Relaxed structures: In0.25Ga0.75Sb/In0.0625Ga0.9375Sb on In0.125Al0.875Sb(001)

Each layer is strained to the substrate's lattice, and an alloy is one quasirandom cell.

Bulk In0.0625Ga0.9375Sb, strained in its (001) plane (In0.0625Ga0.9375Sb), relaxed in r2SCAN+rVV10:
{"group": "Pmm2", "cell": {"a": 8.782, "b": 8.782, "c": 12.143}, "sites": [["Ga", "1a", 0, 0, 0.0628], ["Ga", "1a", 0, 0, 0.5628], ["Ga", "1b", 0, 0.5, 0.0625], ["Ga", "1b", 0, 0.5, 0.5625], ["Ga", "1c", 0.5, 0, 0.5624], ["Ga", "1d", 0.5, 0.5, 0.0621], ["Ga", "1d", 0.5, 0.5, 0.5622], ["Ga", "4i", 0.248, 0.2518, 0.8105], ["Ga", "4i", 0.2481, 0.252, 0.3145], ["In", "1c", 0.5, 0, 0.0626], ["Sb", "2e", 0.2402, 0, 0.194], ["Sb", "2e", 0.25, 0, 0.6875], ["Sb", "2f", 0.2484, 0.5, 0.6855], ["Sb", "2f", 0.25, 0.5, 0.1874], ["Sb", "2g", 0, 0.25, 0.9376], ["Sb", "2g", 0, 0.2516, 0.4396], ["Sb", "2h", 0.5, 0.25, 0.4375], ["Sb", "2h", 0.5, 0.2597, 0.9311]]}

A superlattice of the two layers (39 Ga, 9 In and 48 Sb atoms), relaxed in r2SCAN:
96
Lattice="8.7823 0 0 0 8.7823 0 0 0 36.8714" pbc="T T T"
Ga 4.447 0.003 0.766
In 8.739 0.004 0.759
Ga 4.431 4.386 0.817
Ga 8.733 4.387 0.75
Sb 2.174 4.389 2.196
Sb 2.291 0.002 2.261
Sb 6.506 0.009 2.439
Sb 6.596 4.379 2.373
In 2.2 2.214 3.927
Ga 6.571 2.209 3.947
In 2.2 6.568 3.922
Ga 6.571 6.57 3.9
Sb 8.695 2.192 5.536
Sb 4.492 6.573 5.513
Sb 8.672 6.588 5.497
Sb 4.47 2.207 5.553
Ga 4.435 4.408 7.023
Ga 8.728 4.408 7.021
Ga 4.437 8.763 7.024
Ga 8.729 8.763 7.022
Sb 2.202 4.473 8.45
Sb 2.19 8.693 8.464
Sb 6.586 0 8.591
Sb 6.57 4.392 8.575
In 2.208 2.2 10.076
Ga 6.57 2.206 10.076
Ga 2.21 6.573 10.061
Ga 6.575 6.577 10.073
Sb 8.771 6.511 11.545
Sb 8.675 2.278 11.634
Sb 4.408 6.599 11.604
Sb 4.494 2.18 11.692
Ga 4.437 4.413 13.122
Ga 8.716 4.42 13.165
Ga 4.459 8.758 13.184
In 8.729 8.76 13.2
Sb 2.207 4.395 14.535
Sb 2.3 0 14.677
Sb 6.548 4.421 14.744
Sb 6.496 8.762 14.883
In 2.236 2.248 16.3
Ga 6.535 2.244 16.305
In 2.236 6.538 16.305
Ga 6.534 6.545 16.353
Sb 8.687 2.294 17.835
Sb 8.698 6.49 17.854
Sb 4.477 2.222 17.972
Sb 4.466 6.564 17.993
In 8.756 0.006 19.425
Ga 8.744 4.387 19.446
Ga 4.435 0.006 19.461
Ga 4.425 4.387 19.502
Sb 2.183 4.387 20.942
Sb 2.281 0.005 20.998
Sb 6.597 4.39 21.019
Sb 6.516 0.003 21.075
Ga 2.207 2.209 22.482
Ga 6.577 2.209 22.535
Ga 2.208 6.575 22.475
Ga 6.578 6.574 22.531
Sb 0.013 2.193 24
Sb 4.38 2.208 24.017
Sb 0.014 6.59 23.997
Sb 4.38 6.575 24.014
Ga 0.008 0 25.508
Ga 4.386 0 25.512
Ga 0.008 4.392 25.504
Ga 4.386 4.392 25.507
Sb 2.194 0 27.021
Sb 6.591 0 27.012
Sb 2.21 4.392 27.003
Sb 6.576 4.392 26.994
Ga 2.21 2.207 28.508
Ga 6.576 2.207 28.508
Ga 2.211 6.576 28.508
Ga 6.575 6.576 28.508
Sb 4.389 2.183 30.033
Sb 0.006 2.277 29.975
Sb 0.006 6.505 29.974
Sb 4.389 6.599 30.032
Ga 4.386 4.392 31.509
In 0.012 -0.001 31.578
Ga 4.385 -0.001 31.569
Ga 0.011 4.392 31.557
Sb 6.563 4.392 33.017
Sb 2.226 4.392 33.054
Sb 6.497 8.781 33.148
Sb 2.291 8.78 33.185
Ga 2.241 2.237 34.622
Ga 6.55 2.237 34.568
Ga 2.241 6.545 34.629
Ga 6.55 6.545 34.572
Sb 8.761 2.283 36.026
Sb 8.759 6.499 36.034
Sb 4.424 2.223 36.154
Sb 4.426 6.558 36.162
